Relaxed structures: Nb2GeSe2

A uniaxial stress strained Nb2GeSe2 along [1-100]. Positive strain is tensile. Indices refer to the conventional cell of the ordered crystal (R-3m). The atoms and the rest of the lattice relaxed, so that the only stress is the imposed one.

Nb2GeSe2 (R-3m), -1.2% uniaxial strain along [1-100], relaxed in r2SCAN+D3(BJ) (VASP):
{"group": "C2/m", "cell": {"a": 6.202, "b": 3.642, "c": 9.278, "beta": 102.41}, "sites": [["Ge", "2a", 0, 0, 0], ["Nb", "4i", 0.1131, 0.5, 0.8375], ["Se", "4i", 0.2196, 0, 0.6595]]}

Nb2GeSe2 (R-3m), -1.2% uniaxial strain along [1-100], relaxed in rev-vdW-DF2 (VASP):
{"group": "C2/m", "cell": {"a": 6.202, "b": 3.64, "c": 9.301, "beta": 102.39}, "sites": [["Ge", "2a", 0, 0, 0], ["Nb", "4i", 0.1122, 0.5, 0.8366], ["Se", "4i", 0.2187, 0, 0.6565]]}

Nb2GeSe2 (R-3m), -2.4% uniaxial strain along [1-100], relaxed in r2SCAN+D3(BJ) (VASP):
{"group": "C2/m", "cell": {"a": 6.127, "b": 3.656, "c": 9.289, "beta": 101.78}, "sites": [["Ge", "2a", 0, 0, 0], ["Nb", "4i", 0.1131, 0.5, 0.8372], ["Se", "4i", 0.2197, 0, 0.6592]]}

Nb2GeSe2 (R-3m), -2.4% uniaxial strain along [1-100], relaxed in rev-vdW-DF2 (VASP):
{"group": "C2/m", "cell": {"a": 6.127, "b": 3.654, "c": 9.313, "beta": 101.76}, "sites": [["Ge", "2a", 0, 0, 0], ["Nb", "4i", 0.1119, 0.5, 0.8361], ["Se", "4i", 0.2186, 0, 0.656]]}

Nb2GeSe2 (R-3m), -3.6% uniaxial strain along [1-100], relaxed in r2SCAN+D3(BJ) (VASP):
{"group": "C2/m", "cell": {"a": 6.052, "b": 3.669, "c": 9.303, "beta": 101.15}, "sites": [["Ge", "2a", 0, 0, 0], ["Nb", "4i", 0.1128, 0.5, 0.8367], ["Se", "4i", 0.2201, 0, 0.6588]]}

Nb2GeSe2 (R-3m), -3.6% uniaxial strain along [1-100], relaxed in rev-vdW-DF2 (VASP):
{"group": "C2/m", "cell": {"a": 6.052, "b": 3.658, "c": 9.343, "beta": 101.13}, "sites": [["Ge", "2a", 0, 0, 0], ["Nb", "4i", 0.1103, 0.5, 0.8347], ["Se", "4i", 0.219, 0, 0.655]]}

Nb2GeSe2 (R-3m), -3.6% uniaxial strain along [1-100], other dimensions held, relaxed in r2SCAN+D3(BJ) (VASP):
{"group": "C2/m", "cell": {"a": 6.052, "b": 3.624, "c": 9.255, "beta": 102.59}, "sites": [["Ge", "2a", 0, 0, 0], ["Nb", "4i", 0.1085, 0.5, 0.8345], ["Se", "4i", 0.2103, 0, 0.6543]]}

Nb2GeSe2 (R-3m), -3.6% uniaxial strain along [1-100], other dimensions held, relaxed in rev-vdW-DF2 (VASP):
{"group": "C2/m", "cell": {"a": 6.051, "b": 3.624, "c": 9.273, "beta": 102.56}, "sites": [["Ge", "2a", 0, 0, 0], ["Nb", "4i", 0.1058, 0.5, 0.8323], ["Se", "4i", 0.209, 0, 0.6503]]}
